Relaxed structures: P63/mcm Hf5Si3(10-10) on I-42m Cu2HgGeS4(001)

2 cells of Hf5Si3(10-10) on 3 of Cu2HgGeS4(001), with [0001] along [100]; the film is strained by +5.0% and +0.6% in the plane and −1.6% along its normal. The learned potential PET-MAD placed the film on the substrate, for up to three pairs of terminations. DFT then relaxed up to 6 Å on each side of the interface, with the rest of the substrate held and the rest of the film rigid, and the same atoms of each slab alone.

The interface (30 Cu, 15 Ge, 40 Hf, 15 Hg, 60 S and 24 Si atoms), relaxed in r2SCAN+rVV10:
184
Lattice="5.4911 0 0 0 16.4734 0 0 0 51.2" pbc="T T F"
Cu 0.001 2.759 6.676
Cu 0.001 8.25 6.676
Cu 0.001 13.741 6.676
S 3.838 1.435 6.807
S 1.667 4.066 6.807
S 3.838 6.927 6.807
S 1.667 9.557 6.807
S 3.838 12.418 6.807
S 1.667 15.048 6.807
Hg 5.489 0 8.143
Hg 5.489 5.491 8.143
Hg 5.489 10.982 8.143
Ge 2.746 2.746 8.272
Ge 2.746 8.237 8.272
Ge 2.746 13.729 8.272
S 1.494 1.497 9.665
S 4.003 3.991 9.665
S 1.494 6.988 9.665
S 4.003 9.482 9.665
S 1.494 12.479 9.665
S 4.003 14.973 9.665
Cu 2.748 5.487 10.84
Cu 2.748 10.978 10.84
Cu 2.748 16.469 10.84
Cu 0.002 2.743 10.851
Cu 0.002 8.234 10.851
Cu 0.002 13.725 10.851
S 4.255 1.236 12.041
S 1.236 4.255 12.041
S 4.255 6.727 12.041
S 1.236 9.747 12.041
S 4.255 12.218 12.041
S 1.236 15.238 12.041
Ge 0 0 13.455
Hg 2.746 2.746 13.455
Ge 0 5.491 13.455
Hg 2.746 8.237 13.455
Ge 0 10.982 13.455
Hg 2.746 13.728 13.455
S 1.236 1.236 14.87
S 4.255 4.255 14.87
S 1.236 6.727 14.87
S 4.255 9.747 14.87
S 1.236 12.218 14.87
S 4.255 15.238 14.87
Cu 2.746 0 16.065
Cu 0 2.746 16.065
Cu 2.746 5.491 16.065
Cu 0 8.237 16.065
Cu 2.746 10.982 16.065
Cu 0 13.728 16.065
S 3.981 1.51 17.261
S 1.51 3.981 17.261
S 3.981 7.001 17.261
S 1.51 9.472 17.261
S 3.981 12.492 17.261
S 1.51 14.963 17.261
Hg 0 0 18.675
Ge 2.746 2.746 18.675
Hg 0 5.491 18.675
Ge 2.746 8.237 18.675
Hg 0 10.982 18.675
Ge 2.746 13.728 18.675
S 1.51 1.51 20.09
S 3.981 3.981 20.09
S 1.51 7.001 20.09
S 3.981 9.472 20.09
S 1.51 12.492 20.09
S 3.981 14.963 20.09
Cu 2.746 0 21.285
Cu 0 2.746 21.285
Cu 2.746 5.491 21.285
Cu 0 8.237 21.285
Cu 2.746 10.982 21.285
Cu 0 13.728 21.285
S 4.255 1.236 22.481
S 1.236 4.255 22.481
S 4.255 6.727 22.481
S 1.236 9.747 22.481
S 4.255 12.218 22.481
S 1.236 15.238 22.481
Ge 0 0 23.895
Hg 2.746 2.746 23.895
Ge 0 5.491 23.895
Hg 2.746 8.237 23.895
Ge 0 10.982 23.895
Hg 2.746 13.728 23.895
S 1.236 1.236 25.31
S 4.255 4.255 25.31
S 1.236 6.727 25.31
S 4.255 9.747 25.31
S 1.236 12.218 25.31
S 4.255 15.238 25.31
Cu 0.038 2.79 26.541
Cu 2.783 5.51 26.503
Cu 0.017 8.283 26.526
Cu 2.728 10.918 26.476
Cu 2.76 16.47 26.542
Cu 0.055 13.812 26.572
S 4.02 1.507 27.649
S 3.858 12.534 27.612
S 1.575 3.973 27.729
S 3.98 7.022 27.715
S 1.485 9.498 27.746
S 1.511 15.058 27.815
Hg 0.517 11.879 28.729
Hg 0.269 5.702 28.938
Ge 2.114 7.664 28.854
Ge 2.357 2.184 29.02
Ge 2.491 13.457 29.178
Hg 0.23 0.218 29.41
S 3.86 2.94 31.075
S 0.683 10.755 31.124
S 2.826 8.098 31.427
S 5.436 5.973 31.537
Cu 3.027 13.625 31.527
S 5.339 14.175 31.493
S 2.758 16.225 31.488
Cu 5.002 1.054 31.704
Cu 4.871 9.122 31.832
Hf 5.253 3.953 32.938
Hf 2.401 10.086 32.925
Hf 2.549 1.827 32.966
Hf 5.288 12.199 32.964
Hf 1.267 7.044 33.394
Hf 1.228 15.289 33.386
Hf 4.003 6.965 33.46
Hf 3.985 15.29 33.506
Si 2.563 12.791 33.797
Si 2.581 4.577 33.867
Si 5.365 1.238 33.955
Si 5.352 9.395 34.039
Si 2.594 0.404 35.307
Si 5.378 5.411 35.301
Si 2.615 8.627 35.292
Si 5.373 13.66 35.303
Hf 3.959 2.922 35.641
Hf 1.211 11.146 35.629
Hf 3.95 11.153 35.632
Hf 1.221 2.92 35.654
Hf 2.609 14.251 36.248
Hf 2.599 6.024 36.29
Hf 5.343 7.976 36.339
Hf 5.356 16.245 36.3
Hf 2.592 0.947 37.911
Si 5.34 1.979 37.911
Si 2.592 3.837 37.91
Hf 5.339 4.869 37.909
Hf 2.592 9.183 37.911
Si 5.34 10.216 37.911
Si 2.592 12.073 37.91
Hf 5.339 13.106 37.909
Hf 2.595 6.008 39.569
Hf 5.338 8.047 39.572
Hf 2.595 14.244 39.569
Hf 5.338 16.283 39.572
Hf 1.22 2.91 40.152
Hf 3.965 2.909 40.15
Hf 1.22 11.147 40.152
Hf 3.965 11.145 40.15
Si 2.593 0.418 40.521
Si 5.341 5.398 40.522
Si 2.593 8.654 40.521
Si 5.341 13.635 40.522
Si 5.342 1.293 41.979
Si 2.595 4.526 41.981
Si 5.342 9.53 41.979
Si 2.595 12.762 41.981
Hf 1.22 7.027 42.333
Hf 3.965 7.028 42.33
Hf 1.22 15.264 42.333
Hf 3.965 15.264 42.33
Hf 2.595 1.897 42.954
Hf 5.34 3.92 42.954
Hf 2.595 10.134 42.954
Hf 5.34 12.156 42.954
Hf 5.339 0.626 44.51
Hf 2.59 5.196 44.513
Hf 5.339 8.862 44.51
Hf 2.59 13.432 44.513
Si 5.335 6.07 44.558
Si 2.597 7.988 44.554
Si 5.335 14.307 44.558
Si 2.597 16.225 44.554

The strained slab of P63/mcm Hf5Si3(10-10) alone (40 Hf and 24 Si atoms), relaxed in r2SCAN+rVV10:
64
Lattice="5.4911 0 0 0 16.4734 0 0 0 25.6" pbc="T T F"
Hf 2.599 1.755 7.091
Hf 5.343 4.048 7.091
Hf 2.599 9.992 7.091
Hf 5.343 12.285 7.091
Si 5.344 1.294 7.526
Si 2.598 4.508 7.525
Hf 1.225 7.02 7.488
Hf 3.97 7.02 7.488
Si 5.344 9.531 7.527
Si 2.598 12.745 7.524
Hf 1.225 15.257 7.488
Hf 3.97 15.257 7.488
Si 2.598 0.346 9.347
Si 5.343 5.456 9.346
Si 2.598 8.583 9.347
Si 5.343 13.693 9.346
Hf 1.225 2.901 9.587
Hf 3.971 2.9 9.588
Hf 1.225 11.138 9.587
Hf 3.971 11.137 9.588
Hf 2.598 5.949 10.172
Hf 5.343 8.089 10.174
Hf 2.598 14.186 10.172
Hf 5.343 16.326 10.174
Hf 2.596 0.94 11.89
Si 5.345 1.973 11.891
Si 2.597 3.83 11.889
Hf 5.344 4.862 11.889
Hf 2.596 9.177 11.89
Si 5.345 10.209 11.891
Si 2.597 12.066 11.889
Hf 5.344 13.099 11.889
Hf 2.6 6.001 13.549
Hf 2.6 14.237 13.549
Hf 5.342 8.04 13.552
Hf 5.342 16.277 13.552
Hf 1.225 2.903 14.131
Hf 3.97 2.902 14.129
Hf 1.225 11.14 14.131
Hf 3.97 11.139 14.129
Si 2.598 0.411 14.5
Si 5.345 5.392 14.502
Si 2.598 8.648 14.5
Si 5.345 13.628 14.502
Si 5.347 1.286 15.958
Si 2.6 4.519 15.96
Si 5.347 9.523 15.958
Si 2.6 12.756 15.96
Hf 1.225 7.021 16.312
Hf 3.97 7.021 16.309
Hf 1.225 15.257 16.312
Hf 3.97 15.258 16.309
Hf 2.6 1.89 16.933
Hf 5.344 3.913 16.934
Hf 2.6 10.127 16.933
Hf 5.344 12.15 16.934
Hf 5.344 0.619 18.489
Hf 2.595 5.189 18.492
Si 5.34 6.064 18.537
Si 2.601 7.981 18.533
Hf 5.344 8.855 18.489
Hf 2.595 13.426 18.492
Si 5.34 14.3 18.537
Si 2.601 16.218 18.533

The interface (30 Cu, 15 Ge, 40 Hf, 15 Hg, 60 S and 24 Si atoms), relaxed in r2SCAN+rVV10:
184
Lattice="5.4911 0 0 0 16.4734 0 0 0 51.2" pbc="T T F"
Cu 0.001 2.759 6.815
Cu 0.001 8.25 6.815
Cu 0.001 13.741 6.815
S 3.838 1.435 6.946
S 1.667 4.066 6.946
S 3.838 6.927 6.946
S 1.667 9.557 6.946
S 3.838 12.418 6.946
S 1.667 15.048 6.946
Hg 5.489 0 8.281
Hg 5.489 5.491 8.281
Hg 5.489 10.982 8.281
Ge 2.746 2.746 8.41
Ge 2.746 8.237 8.41
Ge 2.746 13.729 8.41
S 1.494 1.497 9.803
S 4.003 3.991 9.804
S 1.494 6.988 9.803
S 4.003 9.482 9.804
S 1.494 12.479 9.803
S 4.003 14.973 9.804
Cu 0.002 2.743 10.99
Cu 2.748 5.487 10.978
Cu 0.002 8.234 10.99
Cu 2.748 10.978 10.978
Cu 0.002 13.725 10.99
Cu 2.748 16.469 10.978
S 4.255 1.236 12.179
S 1.236 4.255 12.179
S 4.255 6.727 12.179
S 1.236 9.747 12.179
S 4.255 12.218 12.179
S 1.236 15.238 12.179
Ge 0 0 13.594
Hg 2.746 2.746 13.594
Ge 0 5.491 13.594
Hg 2.746 8.237 13.594
Ge 0 10.982 13.594
Hg 2.746 13.728 13.594
S 1.236 1.236 15.009
S 4.255 4.255 15.009
S 1.236 6.727 15.009
S 4.255 9.747 15.009
S 1.236 12.218 15.009
S 4.255 15.238 15.009
Cu 2.746 0 16.204
Cu 0 2.746 16.204
Cu 2.746 5.491 16.204
Cu 0 8.237 16.204
Cu 2.746 10.982 16.204
Cu 0 13.728 16.204
S 3.981 1.51 17.399
S 1.51 3.981 17.399
S 3.981 7.001 17.399
S 1.51 9.472 17.399
S 3.981 12.492 17.399
S 1.51 14.963 17.399
Hg 0 0 18.814
Ge 2.746 2.746 18.814
Hg 0 5.491 18.814
Ge 2.746 8.237 18.814
Hg 0 10.982 18.814
Ge 2.746 13.728 18.814
S 1.51 1.51 20.229
S 3.981 3.981 20.229
S 1.51 7.001 20.229
S 3.981 9.472 20.229
S 1.51 12.492 20.229
S 3.981 14.963 20.229
Cu 2.746 0 21.424
Cu 0 2.746 21.424
Cu 2.746 5.491 21.424
Cu 0 8.237 21.424
Cu 2.746 10.982 21.424
Cu 0 13.728 21.424
S 4.255 1.236 22.619
S 1.236 4.255 22.619
S 4.255 6.727 22.619
S 1.236 9.747 22.619
S 4.255 12.218 22.619
S 1.236 15.238 22.619
Ge 0 0 24.034
Hg 2.746 2.746 24.034
Ge 0 5.491 24.034
Hg 2.746 8.237 24.034
Ge 0 10.982 24.034
Hg 2.746 13.728 24.034
S 1.236 1.236 25.449
S 4.255 4.255 25.449
S 1.236 6.727 25.449
S 4.255 9.747 25.449
S 1.236 12.218 25.449
S 4.255 15.238 25.449
Cu 5.464 2.741 26.597
Cu 2.762 5.506 26.62
Cu 2.755 16.458 26.624
Cu 0.064 8.287 26.69
Cu 2.743 10.994 26.706
Cu 5.484 13.704 26.657
S 3.889 1.558 27.787
S 1.425 4.037 27.792
S 3.949 7.055 27.798
S 1.526 14.956 27.787
S 1.55 9.485 27.935
S 4.143 12.379 27.901
Ge 2.184 2.296 29.035
Hg 0.121 5.699 29.061
Ge 2.88 13.756 29.06
Hg 0.406 0.506 29.272
Ge 2.96 8.448 29.388
Hg 4.993 10.391 29.817
S 1.577 12.358 30.287
S 4.216 15.26 30.313
S 2.965 3.287 30.907
S 0.493 7.252 31.171
Cu 0.161 13.788 31.298
Cu 0.331 9.461 32.158
Cu 3.104 1.473 32.302
S 0.074 1.379 32.586
S 2.775 9.598 32.637
Hf 1.53 11.88 32.803
Hf 1.418 3.522 32.914
Hf 4.143 7.444 32.913
Hf 4.289 15.573 32.888
Si 4.321 4.669 32.992
Si 1.324 6.359 33.018
Si 4.331 12.816 33.009
Si 1.547 14.673 33.02
Hf 1.564 0.406 34.518
Hf 4.298 10.619 34.504
Hf 4.202 2.448 34.593
Hf 1.421 8.589 34.622
Hf 2.838 5.514 35.098
Hf 0.086 5.524 35.232
Hf 2.906 13.72 35.155
Hf 0.161 13.756 35.218
Si 1.513 11.267 35.537
Si 1.507 3.039 35.555
Si 4.199 7.987 35.559
Si 4.232 16.229 35.556
Si 4.211 3.901 37.004
Si 1.514 7.112 37.001
Si 4.246 12.111 36.981
Si 1.537 15.376 36.982
Hf 0.127 1.394 37.327
Hf 0.123 9.625 37.344
Hf 2.863 9.631 37.331
Hf 2.875 1.398 37.351
Hf 1.499 4.487 37.945
Hf 4.243 6.527 37.941
Hf 1.499 12.724 37.945
Hf 4.243 14.764 37.941
Si 4.245 0.46 39.604
Si 1.497 2.317 39.603
Hf 4.244 3.35 39.602
Hf 1.496 7.664 39.603
Si 4.245 8.697 39.604
Si 1.497 10.554 39.603
Hf 4.244 11.586 39.602
Hf 1.496 15.901 39.603
Hf 1.494 4.457 41.291
Hf 4.242 6.558 41.29
Hf 1.494 12.694 41.291
Hf 4.242 14.794 41.29
Hf 0.124 1.391 41.893
Hf 2.87 1.389 41.891
Hf 0.124 9.627 41.893
Hf 2.87 9.626 41.891
Si 4.242 3.943 42.15
Si 4.242 12.179 42.15
Si 1.496 7.074 42.15
Si 1.496 15.311 42.15
Si 1.499 2.98 43.885
Si 4.248 8.037 43.88
Si 1.499 11.217 43.885
Si 4.248 16.274 43.88
Hf 0.123 5.507 44.005
Hf 2.871 5.509 44.002
Hf 0.123 13.743 44.005
Hf 2.871 13.746 44.002
Hf 1.5 0.227 44.431
Hf 4.241 2.558 44.429
Hf 1.5 8.464 44.431
Hf 4.241 10.795 44.429

The strained slab of P63/mcm Hf5Si3(10-10) alone (40 Hf and 24 Si atoms), relaxed in r2SCAN+rVV10:
64
Lattice="5.4911 0 0 0 16.4734 0 0 0 25.6" pbc="T T F"
Hf 1.502 3.681 7.101
Si 4.247 4.564 7.056
Si 1.503 6.44 7.056
Hf 4.248 7.323 7.1
Hf 1.501 11.919 7.101
Si 4.247 12.8 7.056
Si 1.503 14.677 7.056
Hf 4.249 15.559 7.1
Hf 1.503 0.358 8.669
Hf 4.248 2.408 8.669
Hf 1.503 8.595 8.669
Hf 4.248 10.644 8.668
Hf 0.129 5.501 9.29
Hf 2.875 5.501 9.291
Hf 0.129 13.738 9.29
Hf 2.875 13.738 9.291
Si 1.503 2.99 9.632
Si 4.248 8.013 9.63
Si 1.502 11.227 9.631
Si 4.248 16.25 9.63
Si 4.248 3.884 11.1
Si 1.502 7.118 11.101
Si 4.248 12.12 11.1
Si 1.502 15.355 11.101
Hf 0.129 1.383 11.453
Hf 2.875 1.382 11.454
Hf 0.129 9.619 11.453
Hf 2.875 9.619 11.454
Hf 4.247 6.521 12.048
Hf 4.247 14.758 12.048
Hf 1.503 4.481 12.052
Hf 1.503 12.718 12.052
Si 4.249 0.454 13.711
Si 1.502 2.311 13.71
Hf 4.248 3.344 13.709
Hf 1.501 7.658 13.71
Si 4.249 8.691 13.711
Si 1.502 10.548 13.71
Hf 4.248 11.58 13.709
Hf 1.501 15.895 13.71
Hf 1.499 4.451 15.398
Hf 4.246 6.551 15.397
Hf 1.499 12.688 15.398
Hf 4.246 14.788 15.397
Hf 0.128 1.385 16
Hf 2.874 1.383 15.998
Hf 0.128 9.621 16
Hf 2.874 9.62 15.998
Si 4.247 3.937 16.257
Si 1.5 7.068 16.257
Si 4.247 12.173 16.257
Si 1.5 15.305 16.257
Si 1.503 2.974 17.992
Si 4.252 8.031 17.987
Si 1.503 11.21 17.992
Si 4.252 16.268 17.987
Hf 0.128 5.501 18.113
Hf 2.876 5.503 18.109
Hf 0.128 13.737 18.113
Hf 2.876 13.74 18.109
Hf 1.504 0.221 18.538
Hf 4.245 2.552 18.536
Hf 1.504 8.458 18.538
Hf 4.245 10.789 18.536

The interface (30 Cu, 15 Ge, 40 Hf, 15 Hg, 60 S and 24 Si atoms), relaxed in r2SCAN+rVV10:
184
Lattice="5.4911 0 0 0 16.4734 0 0 0 51.2" pbc="T T F"
Cu 0.001 2.759 6.657
Cu 0.001 8.25 6.657
Cu 0.001 13.741 6.657
S 3.838 1.435 6.788
S 1.667 4.066 6.788
S 3.838 6.927 6.788
S 1.667 9.557 6.788
S 3.838 12.418 6.788
S 1.667 15.048 6.788
Hg 5.489 0 8.124
Hg 5.489 5.491 8.124
Hg 5.489 10.982 8.124
Ge 2.746 2.746 8.252
Ge 2.746 8.237 8.252
Ge 2.746 13.729 8.252
S 1.494 1.497 9.645
S 4.003 3.991 9.646
S 1.494 6.988 9.645
S 4.003 9.482 9.646
S 1.494 12.479 9.645
S 4.003 14.973 9.646
Cu 0.002 2.743 10.832
Cu 2.748 5.487 10.82
Cu 0.002 8.234 10.832
Cu 2.748 10.978 10.82
Cu 0.002 13.725 10.832
Cu 2.748 16.469 10.82
S 4.255 1.236 12.021
S 1.236 4.255 12.021
S 4.255 6.727 12.021
S 1.236 9.747 12.021
S 4.255 12.218 12.021
S 1.236 15.238 12.021
Ge 0 0 13.436
Hg 2.746 2.746 13.436
Ge 0 5.491 13.436
Hg 2.746 8.237 13.436
Ge 0 10.982 13.436
Hg 2.746 13.728 13.436
S 1.236 1.236 14.851
S 4.255 4.255 14.851
S 1.236 6.727 14.851
S 4.255 9.747 14.851
S 1.236 12.218 14.851
S 4.255 15.238 14.851
Cu 2.746 0 16.046
Cu 0 2.746 16.046
Cu 2.746 5.491 16.046
Cu 0 8.237 16.046
Cu 2.746 10.982 16.046
Cu 0 13.728 16.046
S 3.981 1.51 17.241
S 1.51 3.981 17.241
S 3.981 7.001 17.241
S 1.51 9.472 17.241
S 3.981 12.492 17.241
S 1.51 14.963 17.241
Hg 0 0 18.656
Ge 2.746 2.746 18.656
Hg 0 5.491 18.656
Ge 2.746 8.237 18.656
Hg 0 10.982 18.656
Ge 2.746 13.728 18.656
S 1.51 1.51 20.071
S 3.981 3.981 20.071
S 1.51 7.001 20.071
S 3.981 9.472 20.071
S 1.51 12.492 20.071
S 3.981 14.963 20.071
Cu 2.746 0 21.266
Cu 0 2.746 21.266
Cu 2.746 5.491 21.266
Cu 0 8.237 21.266
Cu 2.746 10.982 21.266
Cu 0 13.728 21.266
S 4.255 1.236 22.461
S 1.236 4.255 22.461
S 4.255 6.727 22.461
S 1.236 9.747 22.461
S 4.255 12.218 22.461
S 1.236 15.238 22.461
Ge 0 0 23.876
Hg 2.746 2.746 23.876
Ge 0 5.491 23.876
Hg 2.746 8.237 23.876
Ge 0 10.982 23.876
Hg 2.746 13.728 23.876
S 1.236 1.236 25.291
S 4.255 4.255 25.291
S 1.236 6.727 25.291
S 4.255 9.747 25.291
S 1.236 12.218 25.291
S 4.255 15.238 25.291
Cu 2.755 5.539 26.456
Cu 0.021 8.257 26.49
Cu 2.771 10.987 26.476
Cu 2.734 16.468 26.507
Cu 5.44 2.648 26.576
Cu 0.071 13.832 26.56
S 1.676 3.885 27.571
S 4.026 6.999 27.647
S 3.858 12.61 27.624
S 1.492 9.514 27.662
S 4.127 1.225 27.806
S 1.328 15.256 27.796
Ge 2.221 13.547 28.822
Ge 3.2 2.955 28.887
Hg 5.084 4.93 28.907
Ge 2.748 8.229 29.013
Hg 0.396 11.501 28.963
S 1.395 6.844 30.144
S 4.122 9.594 30.168
Hg 4.432 0.155 30.375
Cu 4.562 3.036 30.793
Cu 0.893 13.522 30.752
S 4.161 13.626 31.286
Cu 0.018 8.215 31.364
S 1.274 2.602 31.473
S 4.144 5.741 31.609
S 1.378 10.692 31.605
Si 1.404 6.692 32.63
Si 4.069 9.775 32.612
Si 1.42 14.915 32.592
Si 4.073 1.646 32.666
Hf 2.742 4.132 32.917
Hf 2.74 12.336 32.919
Hf 5.489 12.293 33.043
Hf 5.489 4.166 33.102
Hf 4.146 15.458 33.241
Hf 1.367 1.012 33.529
Hf 4.113 7.29 33.668
Hf 1.372 9.193 33.682
Hf 4.143 2.192 35.206
Si 1.426 3.171 35.212
Si 4.054 5.094 35.234
Hf 1.342 6.082 35.205
Hf 4.146 10.43 35.192
Si 1.422 11.422 35.217
Si 4.084 13.364 35.156
Hf 1.357 14.312 35.17
Hf 4.118 15.521 36.81
Hf 1.382 1.038 36.871
Hf 4.109 7.27 36.881
Hf 1.383 9.278 36.892
Hf 5.49 4.15 37.415
Hf 0.003 12.405 37.404
Hf 2.75 12.404 37.431
Hf 2.744 4.148 37.459
Si 4.118 1.659 37.807
Si 1.378 6.656 37.807
Si 4.118 9.896 37.807
Si 1.378 14.892 37.807
Si 1.377 2.537 39.261
Si 4.121 5.778 39.262
Si 1.377 10.774 39.261
Si 4.121 14.015 39.262
Hf 0.003 0.039 39.635
Hf 2.749 0.038 39.634
Hf 0.003 8.276 39.635
Hf 2.749 8.275 39.634
Hf 4.123 3.151 40.214
Hf 1.376 5.165 40.21
Hf 4.123 11.388 40.214
Hf 1.376 13.402 40.21
Hf 4.119 6.323 41.85
Hf 4.119 14.56 41.85
Si 4.121 1.024 41.876
Hf 1.375 1.996 41.851
Si 1.376 7.289 41.876
Si 4.121 9.261 41.876
Hf 1.375 10.233 41.851
Si 1.376 15.526 41.876
Hf 4.114 3.124 43.592
Hf 1.368 5.183 43.587
Hf 4.114 11.361 43.592
Hf 1.368 13.42 43.587
Hf 2.745 0.044 44.059
Hf 5.49 0.034 44.057
Hf 2.745 8.281 44.059
Hf 5.49 8.271 44.057
Si 1.369 2.512 44.467
Si 4.117 5.796 44.461
Si 1.369 10.748 44.467
Si 4.117 14.033 44.461

The strained slab of P63/mcm Hf5Si3(10-10) alone (40 Hf and 24 Si atoms), relaxed in r2SCAN+rVV10:
64
Lattice="5.4911 0 0 0 16.4734 0 0 0 25.6" pbc="T T F"
Si 4.211 1.713 6.879
Si 1.466 6.694 6.88
Si 4.211 9.95 6.879
Si 1.466 14.931 6.88
Hf 0.094 4.203 7.263
Hf 2.839 4.204 7.264
Hf 0.094 12.44 7.263
Hf 2.839 12.441 7.264
Hf 1.466 1.094 7.75
Hf 4.212 7.313 7.753
Hf 1.466 9.331 7.75
Hf 4.211 15.549 7.752
Hf 4.213 2.297 9.483
Si 1.466 3.229 9.457
Si 4.212 5.178 9.457
Hf 1.466 6.111 9.483
Hf 4.212 10.533 9.482
Si 1.466 11.466 9.457
Si 4.213 13.415 9.457
Hf 1.466 14.347 9.483
Hf 1.467 1.076 11.125
Hf 4.213 7.33 11.125
Hf 1.467 9.313 11.125
Hf 4.213 15.567 11.125
Hf 0.094 4.204 11.702
Hf 2.84 4.204 11.702
Hf 0.094 12.44 11.702
Hf 2.84 12.441 11.701
Si 4.21 1.706 12.076
Si 1.469 6.702 12.076
Si 4.21 9.942 12.076
Si 1.469 14.939 12.076
Si 1.468 2.584 13.53
Si 4.213 5.824 13.531
Si 1.468 10.82 13.53
Si 4.213 14.061 13.531
Hf 0.094 0.085 13.904
Hf 2.84 0.084 13.903
Hf 0.094 8.322 13.904
Hf 2.84 8.321 13.903
Hf 4.215 3.198 14.483
Hf 1.467 5.212 14.479
Hf 4.215 11.434 14.483
Hf 1.467 13.448 14.479
Si 4.212 1.07 16.144
Hf 1.467 2.043 16.119
Hf 4.211 6.37 16.118
Si 1.467 7.335 16.145
Si 4.212 9.307 16.144
Hf 1.467 10.279 16.119
Hf 4.211 14.606 16.118
Si 1.467 15.572 16.145
Hf 4.205 3.171 17.861
Hf 1.46 5.229 17.856
Hf 4.205 11.407 17.861
Hf 1.46 13.466 17.856
Hf 0.09 0.08 18.326
Hf 2.836 0.09 18.328
Hf 0.09 8.317 18.326
Hf 2.836 8.327 18.328
Si 1.461 2.558 18.736
Si 4.209 5.842 18.73
Si 1.461 10.795 18.736
Si 4.209 14.079 18.73
